Relaxed structures: Pb(111) on V-ended V2AlC(0001) (211 MAX structure)

The metal film is strained to fit the substrate, and the learned potential PET-MAD placed it. DFT then relaxed the substrate's upper half and the film's two nearest planes, with the rest of the film rigid.

The substrate's slab alone (26 Al, 26 C and 52 V atoms), relaxed in r2SCAN+rVV10:
104
Lattice="-7.1999 -7.4824 0 2.88 -9.9765 0 0 0 33.5622" pbc="T T F"
Al -4.319 -15.797 5.5
Al -2.879 -13.303 5.5
Al -4.319 -10.809 5.5
Al -1.439 -10.809 5.5
Al 1.441 -10.809 5.5
Al -5.759 -8.315 5.5
Al -2.879 -8.315 5.5
Al 0.001 -8.315 5.5
Al -4.319 -5.821 5.5
Al -1.439 -5.821 5.5
Al 1.441 -5.821 5.5
Al -2.879 -3.327 5.5
Al 0.001 -3.327 5.5
V -4.32 -14.133 7.651
V -1.44 -14.133 7.651
V -5.76 -11.639 7.651
V -2.88 -11.639 7.651
V 0 -11.639 7.651
V -4.32 -9.145 7.651
V -1.44 -9.145 7.651
V 1.44 -9.145 7.651
V -5.76 -6.651 7.651
V -2.88 -6.651 7.651
V 0 -6.651 7.651
V -1.44 -4.157 7.651
V 0 -1.663 7.651
C -2.88 -14.965 8.779
C -4.32 -12.471 8.779
C -1.44 -12.471 8.779
C -5.76 -9.977 8.779
C -2.88 -9.977 8.779
C 0 -9.977 8.779
C -4.32 -7.482 8.779
C -1.44 -7.482 8.779
C 1.44 -7.482 8.779
C -2.88 -4.988 8.779
C 0 -4.988 8.779
C -1.44 -2.494 8.779
C 0 0 8.779
V -4.32 -15.796 9.905
V -2.88 -13.302 9.905
V -4.32 -10.808 9.905
V -1.44 -10.808 9.905
V 1.44 -10.808 9.905
V -5.76 -8.314 9.905
V -2.88 -8.314 9.905
V 0 -8.314 9.905
V -4.32 -5.82 9.905
V -1.44 -5.82 9.905
V 1.44 -5.82 9.905
V -2.88 -3.326 9.905
V 0 -3.326 9.905
Al -4.32 -14.133 12.056
Al -1.44 -14.133 12.056
Al -5.76 -11.639 12.056
Al -2.88 -11.639 12.056
Al 0 -11.639 12.056
Al -4.32 -9.145 12.056
Al -1.44 -9.145 12.056
Al 1.44 -9.145 12.056
Al -5.76 -6.651 12.056
Al -2.88 -6.651 12.056
Al 0 -6.651 12.056
Al -1.44 -4.157 12.056
Al 0 -1.663 12.056
V -4.322 -15.798 14.214
V -2.882 -13.304 14.214
V -4.322 -10.809 14.214
V -1.442 -10.809 14.214
V 1.438 -10.809 14.214
V -5.762 -8.315 14.214
V -2.882 -8.315 14.214
V -0.002 -8.315 14.214
V -4.322 -5.821 14.214
V -1.442 -5.821 14.214
V 1.438 -5.821 14.214
V -2.882 -3.327 14.214
V -0.002 -3.327 14.214
C -2.882 -14.967 15.363
C -4.322 -12.473 15.363
C -1.442 -12.473 15.363
C -5.762 -9.979 15.363
C -2.882 -9.979 15.363
C -0.002 -9.979 15.363
C -4.322 -7.484 15.363
C -1.442 -7.484 15.363
C 1.438 -7.484 15.363
C -2.882 -4.99 15.363
C -0.002 -4.99 15.363
C -1.442 -2.496 15.363
C -0.002 -0.002 15.363
V -4.322 -14.136 16.409
V -1.442 -14.136 16.409
V -5.762 -11.642 16.409
V -2.882 -11.642 16.409
V -0.002 -11.642 16.409
V -4.322 -9.148 16.409
V -1.442 -9.148 16.409
V 1.438 -9.148 16.409
V -5.762 -6.653 16.409
V -2.882 -6.653 16.409
V -0.002 -6.653 16.409
V -1.442 -4.159 16.409
V -0.002 -1.665 16.409

The strained film alone (36 Pb atoms), relaxed in r2SCAN+rVV10:
36
Lattice="-7.1999 -7.4824 0 2.88 -9.9765 0 0 0 33.5622" pbc="T T F"
Pb -4.177 -17.127 18.656
Pb -1.777 -14.632 18.656
Pb -5.137 -13.801 18.656
Pb 0.623 -12.138 18.656
Pb -2.737 -11.307 18.656
Pb -6.097 -10.476 18.656
Pb -0.337 -8.813 18.656
Pb -3.697 -7.981 18.656
Pb -1.297 -5.487 18.656
Pb -3.21 -13.251 21.385
Pb -0.81 -10.756 21.385
Pb -4.17 -9.925 21.385
Pb 1.59 -8.262 21.385
Pb -1.77 -7.431 21.385
Pb -5.13 -6.6 21.385
Pb 0.63 -4.937 21.385
Pb -2.73 -4.105 21.385
Pb -0.33 -1.611 21.385
Pb -3.695 -15.186 24.399
Pb -1.295 -12.692 24.399
Pb -4.655 -11.861 24.399
Pb 1.105 -10.198 24.399
Pb -2.255 -9.366 24.399
Pb -5.615 -8.535 24.399
Pb 0.145 -6.872 24.399
Pb -3.215 -6.041 24.399
Pb -0.815 -3.547 24.399
Pb -4.175 -17.126 27.26
Pb -1.775 -14.632 27.26
Pb -5.135 -13.8 27.26
Pb 0.625 -12.138 27.26
Pb -2.735 -11.306 27.26
Pb -6.095 -10.475 27.26
Pb -0.335 -8.812 27.26
Pb -3.695 -7.981 27.26
Pb -1.295 -5.487 27.26
